Relaxed structures: amorphous Zr53Ni24N23

A learned potential made each cell by melting and quenching, and DFT then relaxed it at 0 K.

A cell of the glass, with its volume free (N22Ni23Zr51), relaxed in r2SCAN:
96
Lattice="11.3937 0 0 0 11.3937 0 0 0 11.3937" pbc="T T T"
Ni 10.613 1.511 0.023
Zr 4.732 8.635 0.179
Zr 4.894 2.466 0.286
Ni 9.184 8.97 0.307
Ni 5.273 6.147 0.388
Ni 7.516 4.634 0.477
Ni 9.521 6.373 0.464
Ni 0.006 7.547 0.624
Zr 10.246 3.93 0.757
Ni 1 5.142 0.839
Zr 0.354 10.062 0.845
N 2.619 9.294 0.879
Zr 1.661 2.149 1.194
Ni 6.982 9.369 1.526
Ni 3.204 4.423 1.585
Zr 8.893 11.342 1.743
N 3.623 0.873 1.785
Zr 2.33 7.287 1.761
Zr 7.594 6.827 1.882
Zr 7.761 2.687 2.346
Zr 5.764 0.21 2.474
Ni 10.511 1.867 2.483
N 5.688 2.488 2.669
Zr 5.433 4.747 2.708
Zr 9.766 8.743 2.828
Zr 2.889 10.333 2.964
Ni 1.357 4.14 3.124
Zr 10.899 5.936 3.126
Zr 5.291 8.088 3.347
Zr 3.685 2.362 3.55
N 3.085 7.922 3.749
Ni 1.324 1.81 3.85
N 6.636 6.363 3.8
N 9.245 10.598 3.851
Zr 0.091 11.143 3.854
Ni 7.436 9.963 4.042
Zr 8.237 4.806 4.084
Zr 2.96 5.716 4.518
Zr 0.901 8.202 4.54
Zr 10.784 3.111 4.69
N 4.539 4.267 4.741
N 10.194 7.663 4.682
Zr 8.683 1.063 4.856
Zr 8.055 7.543 5.083
N 1.947 10.06 5.099
Zr 6.169 2.863 5.19
Ni 0.663 5.186 5.427
Ni 2.073 3.236 5.68
Ni 5.952 8.838 5.83
Zr 5.861 5.815 5.872
Zr 3.547 8.564 5.851
Zr 9.773 9.784 5.911
Zr 5.956 11.305 5.963
Zr 2.128 0.542 6.141
Ni 10.928 0.691 6.496
Ni 4.161 1.749 6.488
N 9.857 2.276 6.521
N 3.892 6.318 6.576
Zr 10.502 6.741 6.737
Zr 8.45 3.894 7.109
N 6.153 3.977 7.197
N 8.974 8.2 7.222
Zr 3.955 4.186 7.397
Zr 1.152 9.431 7.368
Zr 0.379 3.347 7.591
Zr 1.992 6.37 7.625
Ni 7.923 6.658 7.926
Zr 7.241 9.248 7.9
Zr 8.668 0.796 8.005
N 2.998 8.518 8.093
N 6.548 11.294 8.125
N 2.16 11.334 8.395
Zr 5.879 1.942 8.489
N 0.367 7.543 8.503
Zr 4.183 10.423 8.507
Zr 4.752 7.332 8.575
N 7.982 2.731 8.838
N 1.822 4.394 8.842
Zr 2.917 1.957 9.132
Zr 10.117 8.761 9.239
Zr 0.277 0.275 9.386
Zr 6.394 4.691 9.406
Ni 9.958 3.149 9.471
N 4.53 3.461 9.591
N 5.82 8.961 9.634
Ni 8.941 5.345 9.724
Zr 0.035 5.781 9.876
N 4.584 0.726 9.98
Zr 1.97 8.368 10.16
Ni 0.828 3.227 10.265
Zr 3.226 5.07 10.426
Zr 7.418 7.488 10.438
Ni 9.248 11.02 10.434
Zr 6.498 10.952 10.525
Zr 8.087 2.153 10.853
Zr 3.232 11.194 11.378

A cell of the glass, with its volume free (N24Ni25Zr55), relaxed in r2SCAN:
104
Lattice="11.7212 0 0 0 11.7212 0 0 0 11.7212" pbc="T T T"
Ni 5.438 3.811 0.035
Ni 7.776 9.104 0.046
Ni 9.096 7.332 0.314
Zr 9.562 10.982 0.447
Zr 0.126 3.18 0.538
N 10.537 1.258 0.596
Ni 5.167 6.054 0.558
N 10.814 6.865 0.945
N 1.879 8.144 0.888
Ni 5.598 9.282 1.088
Zr 0.852 0.491 1.36
N 11.192 9.986 1.499
Zr 6.306 1.857 1.556
N 1.954 2.584 1.664
Zr 3.217 4.401 1.938
Zr 3.789 7.778 1.945
Ni 6.843 4.518 1.963
Zr 9.605 5.096 1.994
Zr 0.938 6.427 2.111
Zr 7.189 7.29 2.187
Zr 4.043 11.064 2.395
Zr 7.496 10.712 2.491
Zr 10.075 8.199 2.625
Zr 9.545 1.786 2.666
Zr 1.269 9.532 2.728
N 4.693 1.484 2.762
Ni 10.322 10.745 3.084
N 3.033 6.171 3.286
N 7.617 0.95 3.409
Zr 0.356 3.489 3.372
N 1.911 11.598 3.353
Ni 5.118 3.402 3.524
N 3.384 9.277 3.574
Zr 2.813 1.804 3.689
N 8.906 6.501 3.678
N 0.266 7.765 3.716
Zr 5.267 5.955 3.907
N 9.969 3.814 3.961
Zr 5.81 0.995 4.506
Zr 7.988 4.486 4.451
Zr 5.453 9.213 4.475
Ni 8.553 9.566 4.494
Zr 0.043 0.335 4.572
Zr 10.885 6.014 4.712
Zr 2.551 7.695 4.856
Zr 2.714 4.755 5.078
Zr 8.553 0.174 5.4
Zr 11.268 9.164 5.396
Zr 2.759 10.64 5.445
Zr 7.983 7.475 5.544
Ni 1.392 2.431 5.73
N 6.565 5.658 5.743
Zr 10.411 2.827 5.987
Zr 5.536 3.707 6.164
N 0.711 10.732 6.342
Ni 3.704 1.085 6.38
N 4.069 8.978 6.395
Ni 0.503 4.629 6.482
Ni 7.798 2.379 6.748
Zr 4.892 6.815 6.84
Ni 0.786 7.525 6.804
Ni 5.948 0.379 6.879
N 3.874 4.805 7.023
Ni 9.05 9.882 7.092
Zr 0.888 0.752 7.538
Ni 9.848 0.546 7.634
Zr 5.94 9.683 7.628
Zr 10.516 6.364 7.651
Zr 3.003 2.952 7.767
Zr 7.417 5.633 7.845
Zr 2.161 5.858 7.998
N 6.784 7.708 7.979
N 10.937 2.055 8.117
Ni 5.37 2.199 8.264
Zr 2.91 8.772 8.34
Zr 11.303 9.819 8.286
Zr 7.551 0.8 8.791
Zr 9.306 3.547 8.768
Zr 3.92 0.134 9.005
N 3.9 6.873 8.95
Zr 0.557 3.555 9.177
Zr 4.816 4.787 9.279
N 9.038 5.795 9.289
Ni 0.471 7.534 9.31
Zr 8.539 8.11 9.292
N 4.64 9.771 9.486
N 2.626 4.359 9.63
Ni 8.989 10.658 9.603
Ni 6.942 3.299 9.672
Ni 1.227 10.607 9.921
Zr 10.866 0.997 10.107
Ni 1.72 1.147 10.074
Zr 5.426 7.795 10.218
N 10.568 3.359 10.496
Ni 5.508 1.64 10.66
Zr 10.647 5.69 10.767
Zr 2.564 6.324 10.925
Zr 6.164 10.857 10.938
Zr 3.066 2.829 11.14
Zr 7.518 5.449 11.118
Zr 3.078 9.677 11.354
Zr 8.767 2.629 11.588
Zr 0.031 8.634 11.595
Ni 3.665 0.381 11.682

A cell of the glass, with its volume free (N22Ni23Zr51), relaxed in r2SCAN:
96
Lattice="11.4634 0 0 0 11.4634 0 0 0 11.4634" pbc="T T T"
Zr 0.326 0.832 0.136
Ni 1.685 3.242 0.077
N 7.073 7.953 0.264
Zr 5.448 9.998 0.413
N 8.46 4.768 0.633
Zr 2.685 8.405 0.602
Zr 3.239 0.939 0.786
Zr 10.239 3.663 0.849
Zr 10.995 9.233 0.906
Zr 5.242 6.843 1.114
Zr 0.827 5.931 1.219
N 3.054 6.101 1.205
Zr 6.154 1.527 1.307
Zr 3.961 4.064 1.582
Zr 9.148 0.436 1.728
N 10.901 1.757 1.996
Ni 2.136 10.594 2.077
Zr 7.153 4.374 2.239
Ni 9.555 5.911 2.226
Zr 8.013 8.296 2.179
Ni 7.05 10.757 2.537
Zr 1.451 2.698 2.608
Ni 1.271 8.404 2.737
Ni 4.345 8.652 2.805
Ni 7.199 2.014 3.419
Zr 0.163 0.037 3.487
Ni 4.126 2.42 3.467
Ni 0.168 4.944 3.507
Zr 2.849 6.315 3.456
Ni 5.719 6.516 3.504
Zr 4.623 11.371 3.455
Ni 9.361 9.911 3.647
Zr 10.088 2.837 3.815
Zr 10.838 7.38 3.894
Zr 8.054 6.122 4.426
N 0.656 2.057 4.563
Zr 6.744 9.299 4.609
N 4.592 9.488 4.585
Zr 2.376 9.57 4.68
Zr 5.169 4.262 4.943
Ni 7.885 3.686 4.988
Zr 8.266 0.515 5.189
Ni 5.698 1.42 5.236
Zr 2.553 1.146 5.401
Zr 1.601 3.975 5.55
N 3.176 5.7 5.583
Ni 8.7 8.112 5.627
N 0.895 11.022 5.595
Zr 4.632 7.543 5.683
N 9.244 2.425 5.838
Zr 10.661 9.687 6.015
Zr 11.107 1.381 6.408
Zr 10.147 4.489 6.417
Zr 1.609 7.184 6.526
Zr 4.626 10.554 6.575
N 3.025 8.848 6.714
Ni 10.555 6.892 6.78
Ni 6.645 8.538 7.074
N 5.832 4.13 7.204
Ni 6.646 0.361 7.329
Zr 7.633 2.77 7.346
Zr 7.144 5.804 7.267
N 0.269 3.296 7.434
N 3.163 0.619 7.515
Zr 4.668 2.276 7.461
Zr 3.87 5.198 7.616
Zr 1.696 10.392 7.59
Ni 8.635 10.657 7.66
N 11.433 8.806 7.814
Ni 0.764 5.113 8.047
Zr 9.042 8.14 8.338
N 2.223 6.474 8.535
Zr 1.889 2.293 8.605
Ni 9.763 5.52 8.83
Zr 3.591 8.29 8.811
Ni 6.447 9.922 8.969
N 3.44 3.733 9.053
Zr 10.38 2.928 9.224
N 7.993 6.191 9.284
Zr 10.711 10.559 9.292
N 8.38 2.566 9.362
Zr 4.042 11.415 9.415
Zr 0.443 7.525 9.555
Zr 7.07 0.93 9.834
Zr 6.268 7.463 9.787
Zr 7.472 4.25 10.293
N 10.074 8.575 10.325
Zr 2.919 5.556 10.432
Ni 1.848 10.276 10.429
Zr 4.666 2.859 10.482
Ni 0.116 4.885 10.504
N 4.318 7.62 10.749
Zr 8.315 9.749 10.954
N 5.167 0.657 11.089
Zr 9.103 6.731 11.192
N 9.982 11.177 11.325

A cell of the glass, with its volume free (N24Ni25Zr55), relaxed in r2SCAN:
104
Lattice="11.7414 0 0 0 11.7414 0 0 0 11.7414" pbc="T T T"
N 11.591 4.427 0.018
Zr 4.175 2.708 0.194
Ni 10.864 6.647 0.177
Zr 0.844 9.037 0.344
Zr 2.432 0.055 0.541
Zr 7.82 6.321 0.507
Zr 4.104 8.764 0.565
N 5.904 7.498 0.732
Zr 1.547 5.757 0.809
Zr 1.033 2.738 1.102
N 5.964 1.768 1.211
Ni 9.637 2.166 1.274
Zr 11.024 11.717 1.315
Zr 9.853 8.655 1.383
N 4.53 10.573 1.631
Zr 10.211 4.575 1.672
Zr 6.921 9.33 1.712
N 8.96 10.716 1.849
N 2.849 1.771 1.894
N 1.175 10.712 1.862
Ni 3.827 5.094 2.003
Zr 6.321 3.829 2.175
Zr 7.784 0.768 2.315
Ni 2.768 7.459 2.354
Zr 4.665 0.845 2.689
Ni 8.217 5.753 2.924
Zr 5.548 6.754 3.015
Ni 8.498 3.14 3.156
Zr 11.66 6.724 3.373
Zr 1.689 0.733 3.522
Ni 8.854 7.858 3.504
Zr 1.245 9.467 3.578
Zr 4.41 9.501 3.63
Zr 2.417 4.029 3.687
Zr 10.737 2.082 3.784
Zr 9.28 10.496 4.002
Ni 6.498 2.269 4.384
Ni 5.09 4.348 4.405
N 1.252 5.641 4.566
Ni 4.073 1.961 4.857
Ni 10.864 8.738 4.862
Zr 2.801 7.03 4.97
N 5.048 7.679 4.973
Ni 11.395 11.501 4.981
Zr 8.095 4.575 5.137
Ni 3.408 11.282 5.107
Zr 7.132 8.568 5.19
N 2.772 9.39 5.203
Ni 9.628 6.603 5.347
Zr 6.132 11.554 5.255
Ni 1.456 2.473 5.425
Zr 11.515 4.434 5.565
N 9.98 2.984 5.84
Zr 8.617 1.308 5.867
N 8.083 10.583 5.86
Ni 3.568 3.938 6.115
Zr 5.949 3.048 6.723
Zr 5.453 6.152 6.674
Zr 1.4 10.307 6.733
Zr 4.441 9.036 6.769
Zr 3.006 1.353 7.043
Zr 11.506 7.229 7.061
Zr 10.019 10.286 7.083
Zr 11.489 1.441 7.151
N 7.286 4.857 7.27
N 6.533 8.078 7.338
Ni 4.796 11.36 7.439
N 11.665 5.057 7.582
Zr 8.3 6.888 7.624
Ni 2.533 7.479 7.604
Zr 2.096 4.771 7.807
Zr 9.504 3.996 7.86
Zr 7.271 10.063 7.978
N 1.454 0.333 8.323
Ni 4.15 3.406 8.719
Ni 0.631 8.874 8.791
Zr 8.79 1.035 8.903
Ni 4.286 5.783 9.017
N 9.306 10.592 9.132
Zr 5.356 1.237 9.194
Ni 4.279 8.088 9.311
Zr 6.833 4.535 9.442
Zr 2.945 10.606 9.468
Ni 5.383 10.123 9.583
N 8.652 3.185 9.702
Zr 2.032 1.9 9.815
Zr 11.584 5.401 9.769
Zr 11.552 11.337 9.834
Zr 9.907 8.52 9.925
Ni 9.108 6.067 9.951
Zr 2.189 7.285 10.058
N 7.177 0.594 10.265
Zr 6.637 8.045 10.253
Ni 2.591 4.529 10.399
N 3.752 0.783 10.664
Zr 10.639 2.643 10.696
Zr 8.513 10.822 11.258
N 0.544 1.146 11.386
Zr 7.531 2.42 11.425
N 10.732 10.095 11.534
Zr 4.825 5.805 11.575
N 6.426 4.382 11.681
N 8.245 8.581 11.684
Zr 5.572 11.644 11.734

A cell of the glass, with its volume free (N22Ni23Zr51), relaxed in r2SCAN:
96
Lattice="11.4473 0 0 0 11.4473 0 0 0 11.4473" pbc="T T T"
Zr 3.753 4.372 0.11
Zr 8.502 9.16 0.239
N 6.041 1.128 0.425
N 2.209 2.38 0.428
N 8.129 3.248 0.375
Zr 7.952 5.307 0.384
N 1.596 5.966 0.501
Zr 8.355 1.006 0.641
Zr 0.209 1.17 0.618
N 9.867 10.935 0.593
Zr 0.124 9.655 0.699
Ni 2.538 10.476 0.924
Zr 10.919 6.6 1.022
Zr 5.993 7.611 1.245
Zr 1.209 4.061 1.279
Zr 2.716 7.258 1.604
Zr 6.074 10.708 1.723
Ni 5.513 5.238 1.898
Zr 5.938 2.709 2.047
Zr 9.836 3.495 2.075
N 9.205 5.684 2.227
N 7.482 9.051 2.281
Ni 8.61 7.513 2.368
Ni 4.104 9.184 2.542
N 0.435 2.479 2.616
Zr 2.718 1.69 2.67
Ni 3.352 4.296 2.795
Ni 11.054 8.359 2.888
Zr 9.085 10.401 3.07
Ni 8.525 1.66 3.181
Zr 1.629 9.94 3.289
N 4.795 1.508 3.523
Zr 7.512 5.29 3.663
Ni 1.671 6.633 3.926
Zr 10.515 6.086 4.087
N 1.983 0.326 4.249
Zr 11.378 1.149 4.192
Zr 6.486 8.407 4.188
Zr 1.082 3.941 4.312
Zr 4.48 5.844 4.271
Zr 4.356 11.039 4.555
Zr 6.693 1.482 4.724
Ni 9.269 8.273 4.674
Ni 0.366 8.525 5.182
Ni 9.012 0.625 5.331
Zr 9.315 3.298 5.348
N 6.526 6.363 5.32
Zr 3.03 8.439 5.304
Zr 3.928 2.885 5.468
Ni 7.01 10.476 5.628
N 5.254 9.288 5.696
N 0.08 2.728 5.807
Zr 1.836 11.14 6.331
N 3.932 0.565 6.389
N 4.302 5.052 6.376
Zr 8.405 6.804 6.443
Zr 9.823 10.082 6.445
Zr 6.486 4.307 6.586
Zr 2.216 5.986 6.56
Ni 1.81 2.889 6.906
Zr 5.198 7.196 6.873
Zr 11.259 4.454 7.318
Zr 11.068 1.367 7.473
Zr 4.695 10.191 7.55
Zr 7.871 1.274 7.715
Ni 8.794 3.935 7.894
Zr 0.441 8.482 7.936
Ni 7.432 9.963 7.916
N 0.092 10.698 7.879
N 0.368 6.333 7.967
Ni 2.926 8.483 8.101
Zr 4.209 1.494 8.296
Zr 4.194 4.552 8.498
Ni 9.092 8.601 8.717
Ni 7.056 5.302 8.922
Zr 9.743 6.245 9.27
Zr 6.721 7.817 9.476
Zr 1.703 11.016 9.472
Ni 3.924 6.98 9.554
Zr 9.917 11.035 9.649
N 4.251 11.167 9.578
Zr 1.673 2.758 9.677
N 0.03 1.261 9.82
Zr 1.534 6.05 9.824
N 8.159 1.172 9.875
N 4.162 2.914 9.945
Zr 9.709 2.783 10.047
Zr 6.497 11.153 10.036
Zr 6.479 2.9 10.29
Ni 10.78 8.226 10.379
Ni 1.745 8.551 10.438
Ni 5.623 5.773 10.838
Zr 4.147 9.324 10.766
Ni 10.971 4.607 10.867
N 6.283 9.286 11.23
Zr 3.889 1.128 11.296

A cell of the glass, with its volume free (N24Ni25Zr55), relaxed in r2SCAN:
104
Lattice="11.7448 0 0 0 11.7448 0 0 0 11.7448" pbc="T T T"
Ni 2.842 9.496 0.043
Zr 0.454 10.687 0.057
Ni 5.834 0.993 0.199
N 7.588 4.045 0.302
N 9.798 6.424 0.563
Zr 3.328 0.549 0.691
Ni 10.175 9.566 0.698
Zr 5.689 10.224 0.713
N 4.346 4.474 1.034
Zr 2.928 6.453 0.995
Ni 0.9 8.209 1.006
Zr 9.143 2.524 1.101
N 2.193 2.246 1.174
Zr 11.656 5.205 1.467
N 11.181 2.685 1.797
Zr 6.21 3.201 1.943
Zr 8.438 5.387 1.912
Ni 7.978 9.501 1.926
Ni 7.46 0.289 1.992
Zr 5.614 7.738 2.27
Zr 10.249 7.87 2.357
Zr 2.863 9.713 2.376
Zr 3.179 3.564 2.542
Ni 0.369 10.061 2.642
Ni 5.311 0.943 2.67
N 1.918 5.368 2.728
Zr 0.909 1.335 2.816
N 3.478 7.686 2.941
Zr 9.884 11.14 2.945
N 8.218 3.426 3.027
Ni 6.05 5.442 3.314
Ni 7.804 7.383 3.491
Zr 1.3 7.466 3.656
Zr 10.312 3.321 3.752
Ni 10.513 5.954 4.042
Zr 6.797 10.041 4.05
Zr 8.014 1.526 4.248
Zr 3.833 6.034 4.271
Ni 4.241 8.812 4.441
Zr 4.071 11.644 4.433
N 9.986 0.707 4.575
N 0.477 2.517 4.572
Zr 1.013 4.655 4.689
Ni 11.09 9.115 4.721
N 3.199 3.944 4.879
Zr 7.754 4.755 5.025
Zr 5.147 2.988 5.122
Zr 1.311 10.478 5.332
Zr 9.288 7.601 5.468
N 2.028 6.59 5.56
Zr 2.31 1.998 5.737
N 9.276 3.229 5.72
Zr 9.365 10.749 5.997
Zr 6.319 7.449 6.064
N 4.369 1.201 6.244
Zr 10.963 1.702 6.306
Ni 5.167 9.812 6.389
Zr 6.37 0.238 6.583
N 6.232 3.848 6.71
N 8.148 6.224 6.761
Zr 3.343 7.976 6.838
N 1.166 0.495 6.915
Zr 2.796 4.92 6.941
Zr 0.42 7.312 6.931
Zr 10.026 4.946 7.211
Ni 7.442 9.597 7.207
Zr 7.948 2.683 7.269
Ni 0.634 3.86 7.265
N 1.649 9.329 7.291
N 5.006 6.632 7.641
Zr 3.288 11.267 7.559
Zr 4.862 2.576 8.128
Zr 0.106 10.68 8.119
Zr 6.69 5.31 8.289
N 2.062 6.658 8.388
N 6.812 1.347 8.494
Zr 8.988 7.62 8.509
Zr 8.982 0.28 8.703
Zr 1.518 1.86 8.732
Ni 10.901 2.854 8.946
N 10.605 6.181 9.049
Zr 5.895 8.185 9.205
Zr 3.849 5.91 9.361
Zr 0.709 5.133 9.517
Zr 5.953 11.412 9.531
Zr 1.976 8.565 9.558
Ni 7.851 9.794 9.642
N 5.298 4.19 9.815
N 7.501 6.556 9.941
Ni 4.064 9.948 9.931
Ni 3.879 1.008 9.992
Ni 10.222 9.793 9.963
Ni 2.014 11.316 10.032
Ni 11.243 0.533 10.069
Zr 6.912 2.651 10.406
Ni 9.466 2.1 10.457
Zr 9.164 5.042 10.581
Zr 11.107 7.509 10.908
Zr 3.64 3.361 11.132
Ni 4.642 7.897 11.378
Zr 5.987 5.493 11.53
Zr 0.415 2.465 11.648
Zr 8.066 7.918 11.609
Zr 8.614 11.373 11.6
